Relaxed structures: Pbcn CaB2O4(101) on F-43m ZrCoBi(100)

2 cells of CaB2O4(101) on 6 of ZrCoBi(100), with [010] along [01-1]; the film is strained by +2.0% and −0.3% in the plane and −0.1% along its normal. The learned potential PET-MAD placed the film on the substrate, for up to three pairs of terminations. DFT then relaxed up to 6 Å on each side of the interface, with the rest of the substrate held and the rest of the film rigid, and the same atoms of each slab alone.

The interface (56 B, 48 Bi, 28 Ca, 48 Co, 112 O and 48 Zr atoms), relaxed in r2SCAN+rVV10:
340
Lattice="0 8.7221 0 -13.0832 -4.361 0 0 0 57.6" pbc="T T F"
Co -8.721 -2.172 6.852
Co -4.36 2.189 6.852
Co 0.001 6.55 6.852
Bi -13.081 -0.199 7.841
Bi -4.359 -0.199 7.841
Bi -8.721 0.213 7.839
Bi 0.001 0.213 7.839
Bi -8.72 4.162 7.841
Bi -4.36 4.574 7.839
Zr -10.696 -2.173 8.191
Zr -6.745 -2.172 8.191
Zr -11.106 2.189 8.191
Zr -6.335 2.188 8.191
Zr -2.384 2.189 8.191
Zr -1.974 6.549 8.191
Co -10.898 0.006 9.596
Co -6.539 0.005 9.596
Co -2.176 0.006 9.596
Co -10.9 4.366 9.596
Co -6.537 4.367 9.596
Co -2.178 4.366 9.596
Zr -8.722 -0.003 11.055
Zr -4.36 0.011 11.057
Zr -8.721 4.372 11.057
Zr -4.361 4.358 11.055
Zr 0.001 4.372 11.057
Zr 0 8.719 11.055
Bi -10.908 -2.176 11.162
Bi -6.537 -2.176 11.161
Bi -10.898 2.185 11.161
Bi -6.547 2.185 11.162
Bi -2.176 2.185 11.161
Bi -2.186 6.546 11.162
Co -8.722 -2.18 12.652
Co -8.722 2.181 12.652
Co -4.361 2.18 12.652
Co 0 2.18 12.652
Co -4.361 6.542 12.652
Co 0 6.542 12.652
Zr -10.903 -2.18 14.193
Zr -6.542 -2.181 14.193
Bi -8.722 0 14.193
Bi -4.361 0 14.193
Bi 0 0 14.193
Zr -10.903 2.181 14.193
Zr -6.542 2.18 14.193
Zr -2.18 2.18 14.193
Bi -8.722 4.361 14.193
Bi -4.361 4.361 14.193
Bi 0 4.361 14.193
Zr -2.18 6.542 14.193
Co -10.903 0 15.735
Co -6.542 0 15.735
Co -2.18 0 15.735
Co -10.903 4.361 15.735
Co -6.542 4.361 15.735
Co -2.18 4.361 15.735
Bi -10.903 -2.18 17.277
Bi -6.542 -2.181 17.277
Zr -8.722 0 17.277
Zr -4.361 0 17.277
Zr 0 0 17.277
Bi -10.903 2.181 17.277
Bi -6.542 2.18 17.277
Bi -2.18 2.18 17.277
Zr -8.722 4.361 17.277
Zr -4.361 4.361 17.277
Zr 0 4.361 17.277
Bi -2.18 6.542 17.277
Co -8.722 -2.18 18.819
Co -8.722 2.181 18.819
Co -4.361 2.18 18.819
Co 0 2.18 18.819
Co -4.361 6.542 18.819
Co 0 6.542 18.819
Zr -10.903 -2.18 20.361
Zr -6.542 -2.181 20.361
Bi -8.722 0 20.361
Bi -4.361 0 20.361
Bi 0 0 20.361
Zr -10.903 2.181 20.361
Zr -6.542 2.18 20.361
Zr -2.18 2.18 20.361
Bi -8.722 4.361 20.361
Bi -4.361 4.361 20.361
Bi 0 4.361 20.361
Zr -2.18 6.542 20.361
Co -10.903 0 21.903
Co -6.542 0 21.903
Co -2.18 0 21.903
Co -10.903 4.361 21.903
Co -6.542 4.361 21.903
Co -2.18 4.361 21.903
Bi -10.903 -2.18 23.445
Bi -6.542 -2.181 23.445
Zr -8.722 0 23.445
Zr -4.361 0 23.445
Zr 0 0 23.445
Bi -10.903 2.181 23.445
Bi -6.542 2.18 23.445
Bi -2.18 2.18 23.445
Zr -8.722 4.361 23.445
Zr -4.361 4.361 23.445
Zr 0 4.361 23.445
Bi -2.18 6.542 23.445
Co -8.722 -2.18 24.986
Co -8.722 2.181 24.986
Co -4.361 2.18 24.986
Co 0 2.18 24.986
Co -4.361 6.542 24.986
Co 0 6.542 24.986
Bi -13.082 0.016 26.482
Bi -8.729 -0.016 26.545
Bi -4.367 0.014 26.5
Zr -2.164 2.177 26.544
Bi -4.355 4.347 26.487
Bi -8.725 4.374 26.499
Bi -0.002 8.702 26.473
Zr -10.927 -2.184 26.57
Zr -10.889 2.175 26.562
Zr -6.556 2.179 26.558
Zr -6.52 6.545 26.552
Zr -2.197 6.544 26.564
Co -2.18 -0.002 28.029
Co -10.933 4.369 28.037
Co -6.516 4.36 28.029
Co -2.165 4.355 28.036
Co -10.944 -0.028 28.075
Co -6.53 0.003 28.076
Zr -4.349 -0.19 29.534
Zr -0.02 0.198 29.471
Zr -0.02 4.141 29.483
Zr -8.679 4.263 29.527
Zr -4.351 4.542 29.502
Zr -8.664 0.116 29.646
Bi -6.684 -2.201 29.703
Bi -11.066 2.178 29.69
Bi -6.343 2.191 29.717
Bi -2.424 2.186 29.68
Bi -10.799 -2.199 29.753
Bi -1.976 6.544 29.765
Co -8.68 2.277 30.803
Co -4.34 6.565 30.831
Co -0.181 2.071 31.003
O -8.295 -0.289 31.827
O -8.346 4.15 31.786
B -9.339 0.205 32.496
B -9.383 4.636 32.5
O -9.371 1.608 32.681
O -9.423 -2.739 32.756
O -0.992 1.783 32.754
O -10.365 -0.55 33.03
O -10.362 3.799 33.023
B -10.495 -1.963 33.149
Ca -6.339 -0.446 33.092
B -10.437 2.395 33.129
Ca -6.377 4.054 33.126
O -0.91 6.217 33.061
Ca -12.783 -0.063 33.337
Ca -12.839 4.126 33.305
B -2.024 2.248 33.458
B -2.009 6.607 33.648
O -11.594 -2.396 33.742
O -11.501 1.919 33.734
O -2.117 3.64 33.676
O -2.146 8.003 33.87
B -3.227 4.413 34.041
B -3.241 0.088 34.104
O -2.989 1.477 34.103
O -6.686 1.995 34.242
O -3.024 5.798 34.189
O -4.44 3.943 34.327
O -6.67 6.319 34.307
O -4.468 -0.307 34.441
B -7.809 1.568 34.823
O -7.987 0.166 34.886
O -8.012 4.528 34.902
B -7.819 5.927 34.872
O -8.8 -2.003 35.447
O -8.81 2.346 35.401
B -8.937 -0.604 35.572
O -12.662 -0.127 35.612
B -8.957 3.736 35.564
O -12.676 4.213 35.586
Ca -4.805 2.053 35.77
Ca -4.795 6.437 35.822
Ca -11.345 -2.576 35.959
Ca -11.323 1.81 35.973
O -9.947 -0.155 36.293
B -0.579 3.786 36.348
O -9.972 4.168 36.291
B -0.586 8.141 36.342
O -0.669 2.391 36.544
O -0.666 6.752 36.571
B -1.767 1.607 36.892
B -1.761 5.965 36.915
O -1.543 0.214 36.972
O -1.543 4.571 36.98
O -5.207 -0.364 37.179
O -2.976 2.047 37.197
O -5.211 4.003 37.152
O -2.968 6.405 37.231
O -6.622 1.462 37.542
O -6.622 5.823 37.542
B -6.388 0.07 37.591
B -6.388 4.431 37.591
O -7.456 -0.721 38.017
O -7.456 3.64 38.017
O -11.206 -2.534 38.21
B -7.555 -2.115 38.214
O -11.206 1.827 38.21
B -7.555 2.246 38.214
Ca -3.34 -0.377 38.593
Ca -9.876 -0.167 38.592
Ca -3.34 3.984 38.593
Ca -9.876 4.194 38.592
O -8.54 -2.553 38.982
B -12.206 -2.108 38.967
O -8.54 1.808 38.982
B -12.206 2.253 38.967
O -12.308 -0.714 39.161
O -12.308 3.647 39.161
B -0.293 0.068 39.587
O -0.07 1.463 39.62
B -0.293 4.429 39.587
O -0.07 5.824 39.62
O -3.783 1.996 39.897
O -3.783 6.357 39.897
O -1.477 -0.368 39.987
O -1.477 3.994 39.987
O -5.189 0.166 40.264
B -4.968 1.561 40.296
O -5.189 4.527 40.264
B -4.968 5.922 40.296
O -6.036 2.342 40.723
O -6.036 6.703 40.723
B -6.137 -0.624 40.917
O -9.807 -0.177 40.902
B -6.137 3.737 40.917
O -9.807 4.184 40.902
Ca -8.464 -2.562 41.293
Ca -8.464 1.799 41.293
Ca -1.923 2.013 41.289
Ca -1.923 6.374 41.289
B -10.791 -0.617 41.669
O -7.138 -0.196 41.672
B -10.791 3.744 41.669
O -7.138 4.165 41.672
O -10.887 -2.01 41.87
O -10.887 2.351 41.87
B -11.956 -2.802 42.291
O -11.728 0.166 42.337
B -11.956 1.559 42.291
O -11.728 4.527 42.337
O -2.366 -0.355 42.602
O -2.366 4.006 42.602
O -0.065 1.984 42.68
O -0.065 6.345 42.68
O -3.794 1.461 42.938
O -3.794 5.823 42.938
B -3.559 0.07 42.987
B -3.559 4.431 42.987
O -4.627 -0.721 43.413
O -4.627 3.64 43.413
O -8.377 -2.534 43.607
O -8.377 1.827 43.607
B -4.726 2.246 43.611
B -4.726 6.607 43.611
Ca -7.047 -0.167 43.988
Ca -0.511 3.985 43.989
Ca -7.047 4.194 43.988
Ca -0.511 8.345 43.989
B -9.377 -2.108 44.363
O -5.711 1.808 44.378
B -9.377 2.253 44.363
O -5.711 6.169 44.378
O -9.48 -0.714 44.557
O -9.48 3.647 44.557
O -10.325 -2.898 45.017
B -10.548 0.068 44.983
O -10.325 1.463 45.017
B -10.548 4.429 44.983
O -0.896 2.004 45.321
O -0.896 6.365 45.321
O -11.724 -0.36 45.423
O -11.724 4.001 45.423
O -2.308 0.176 45.641
O -2.308 4.537 45.641
B -2.092 1.568 45.688
B -2.092 5.929 45.688
O -3.167 2.356 46.074
O -3.167 6.717 46.074
B -3.254 -0.614 46.297
O -6.852 -0.238 46.27
B -3.254 3.747 46.297
O -6.852 4.123 46.27
Ca -12.177 -2.333 46.737
Ca -5.573 1.796 46.706
Ca -12.177 2.028 46.737
Ca -5.573 6.157 46.706
B -7.916 -0.667 46.91
B -7.916 3.694 46.91
O -8.073 -2.054 47.075
O -4.238 -0.183 47.06
O -8.073 2.307 47.075
O -4.238 4.178 47.06
O -8.935 0.127 47.421
O -8.935 4.488 47.421
B -9.095 -2.846 47.547
B -9.095 1.515 47.547
O -10.241 -2.463 48.124
O -10.241 1.898 48.124
O -12.497 -0.424 48.219
O -12.497 3.937 48.219
O -0.863 1.405 48.417
O -0.863 5.767 48.417
B -0.644 0.017 48.489
B -0.644 4.378 48.489
O -1.738 3.591 48.798
O -1.738 7.952 48.798
O -5.612 1.764 48.949
O -5.612 6.125 48.949
B -1.887 2.191 48.998
B -1.887 6.552 48.998
Ca -10.392 -0.389 49.14
Ca -10.392 3.973 49.14
Ca -4.184 -0.178 49.339
Ca -4.184 4.183 49.339
O -2.95 1.778 49.633
O -2.95 6.139 49.633
B -6.366 2.168 49.989
B -6.366 6.529 49.989
O -6.307 -0.822 50.331
O -6.307 3.539 50.331
O -8.681 -0.401 50.395
O -8.681 3.96 50.395
B -7.44 0.017 50.522
B -7.44 4.378 50.522
O -7.12 1.35 50.772
O -7.12 5.711 50.772

The strained slab of Pbcn CaB2O4(101) alone (56 B, 28 Ca and 112 O atoms), relaxed in r2SCAN+rVV10:
196
Lattice="0 8.7221 0 -13.0832 -4.361 0 0 0 32" pbc="T T F"
O -9.772 -2.972 6.52
O -9.771 1.39 6.52
B -9.459 0.05 6.774
B -9.458 4.411 6.775
O -8.218 -0.369 6.893
O -8.218 3.992 6.893
O -10.595 -0.782 6.97
O -10.595 3.579 6.97
B -10.537 -2.16 7.3
B -10.537 2.201 7.3
O -0.873 1.807 7.637
O -0.873 6.168 7.636
Ca -12.726 -0.151 7.936
Ca -12.726 4.21 7.936
Ca -6.482 -0.359 8.1
Ca -6.482 4.002 8.101
O -11.299 -2.567 8.332
O -11.299 1.795 8.332
B -1.924 2.218 8.294
B -1.923 6.579 8.294
O -2.067 3.619 8.501
O -2.067 7.98 8.501
B -3.162 0.044 8.81
B -3.162 4.405 8.81
O -2.945 1.435 8.88
O -2.945 5.796 8.88
O -4.392 -0.395 9.083
O -6.649 1.929 9.122
O -4.392 3.966 9.083
O -6.649 6.29 9.122
B -7.789 1.538 9.71
B -7.789 5.899 9.71
O -7.938 0.148 9.84
O -7.938 4.509 9.84
O -8.812 -2.034 10.187
O -12.655 -0.149 10.213
O -8.812 2.328 10.187
O -12.655 4.212 10.213
B -8.961 -0.644 10.354
B -8.961 3.717 10.354
Ca -4.723 2.047 10.537
Ca -4.723 6.408 10.537
Ca -11.308 -2.545 10.576
Ca -11.308 1.816 10.576
O -10.027 -0.213 10.994
B -0.548 3.778 10.986
O -10.026 4.148 10.994
B -0.549 8.139 10.986
O -0.63 2.386 11.21
O -0.63 6.747 11.21
O -1.494 0.206 11.646
B -1.71 1.6 11.59
O -1.494 4.567 11.646
B -1.71 5.96 11.59
O -5.171 -0.344 11.858
O -2.911 2.037 11.941
O -5.171 4.017 11.858
O -2.911 6.398 11.941
O -6.587 1.475 12.234
O -6.587 5.836 12.234
B -6.352 0.083 12.284
B -6.352 4.444 12.284
O -7.421 -0.707 12.71
O -7.421 3.654 12.71
O -11.17 -2.52 12.903
B -7.52 -2.102 12.907
O -11.17 1.841 12.903
B -7.52 2.259 12.907
Ca -3.304 -0.363 13.286
Ca -9.84 -0.154 13.284
Ca -3.304 3.998 13.286
Ca -9.84 4.207 13.284
O -8.504 -2.54 13.675
B -12.17 -2.094 13.659
O -8.504 1.821 13.675
B -12.17 2.267 13.659
O -12.273 -0.7 13.853
O -12.273 3.661 13.853
B -0.258 0.082 14.28
O -0.035 1.476 14.313
B -0.258 4.443 14.28
O -0.035 5.837 14.313
O -3.748 2.01 14.589
O -3.748 6.371 14.589
O -1.441 -0.354 14.68
O -1.441 4.007 14.68
O -5.154 0.18 14.956
B -4.932 1.574 14.989
O -5.154 4.541 14.956
B -4.932 5.935 14.989
O -6.001 2.356 15.415
O -6.001 6.717 15.415
B -6.102 -0.61 15.61
O -9.771 -0.163 15.595
B -6.102 3.751 15.61
O -9.771 4.198 15.595
Ca -8.429 -2.549 15.985
Ca -8.429 1.812 15.985
Ca -1.888 2.026 15.982
Ca -1.888 6.387 15.982
B -10.755 -0.603 16.361
O -7.102 -0.182 16.365
B -10.755 3.758 16.361
O -7.102 4.179 16.365
O -10.851 -1.997 16.563
O -10.851 2.365 16.563
B -11.921 -2.789 16.984
O -11.693 0.179 17.03
B -11.921 1.572 16.984
O -11.693 4.54 17.03
O -2.331 -0.341 17.295
O -2.331 4.02 17.295
O -0.029 1.998 17.373
O -0.029 6.359 17.373
O -3.758 1.475 17.631
O -3.758 5.836 17.631
B -3.523 0.083 17.68
B -3.523 4.444 17.68
O -4.592 -0.707 18.106
O -4.592 3.654 18.106
O -8.342 -2.52 18.299
O -8.342 1.841 18.299
B -4.691 2.259 18.303
B -4.691 6.62 18.303
Ca -7.012 -0.154 18.681
Ca -0.475 3.998 18.682
Ca -7.012 4.207 18.681
Ca -0.475 8.359 18.682
B -9.341 -2.094 19.056
O -5.675 1.821 19.071
B -9.341 2.267 19.056
O -5.675 6.182 19.071
O -9.444 -0.7 19.25
O -9.444 3.661 19.25
O -10.289 -2.885 19.709
B -10.512 0.082 19.676
O -10.289 1.476 19.709
B -10.512 4.443 19.676
O -0.86 2.018 20.014
O -0.86 6.379 20.014
O -11.689 -0.347 20.116
O -11.689 4.014 20.116
O -2.272 0.189 20.334
O -2.272 4.55 20.334
B -2.057 1.582 20.381
B -2.057 5.943 20.381
O -3.131 2.369 20.767
O -3.131 6.73 20.767
B -3.218 -0.601 20.99
O -6.817 -0.225 20.962
B -3.218 3.76 20.99
O -6.817 4.136 20.962
Ca -12.141 -2.32 21.43
Ca -5.538 1.809 21.398
Ca -12.141 2.042 21.43
Ca -5.538 6.17 21.398
B -7.881 -0.653 21.602
B -7.881 3.708 21.602
O -8.038 -2.04 21.768
O -4.202 -0.169 21.753
O -8.038 2.321 21.768
O -4.202 4.192 21.753
O -8.9 0.141 22.114
O -8.9 4.502 22.114
B -9.059 -2.832 22.239
B -9.059 1.529 22.239
O -10.205 -2.45 22.817
O -10.205 1.911 22.817
O -12.461 -0.411 22.912
O -12.461 3.95 22.912
O -0.827 1.419 23.11
O -0.827 5.78 23.11
B -0.609 0.03 23.181
B -0.609 4.391 23.181
O -1.702 3.604 23.491
O -1.702 7.965 23.491
O -5.577 1.777 23.641
O -5.577 6.139 23.641
B -1.851 2.204 23.69
B -1.851 6.566 23.69
Ca -10.357 -0.375 23.833
Ca -10.357 3.986 23.833
Ca -4.148 -0.165 24.032
Ca -4.148 4.196 24.032
O -2.914 1.792 24.325
O -2.914 6.153 24.325
B -6.33 2.181 24.682
B -6.33 6.542 24.682
O -6.271 -0.808 25.024
O -6.271 3.553 25.024
O -8.645 -0.387 25.088
O -8.645 3.974 25.088
B -7.404 0.03 25.214
B -7.404 4.391 25.214
O -7.085 1.363 25.465
O -7.085 5.724 25.465
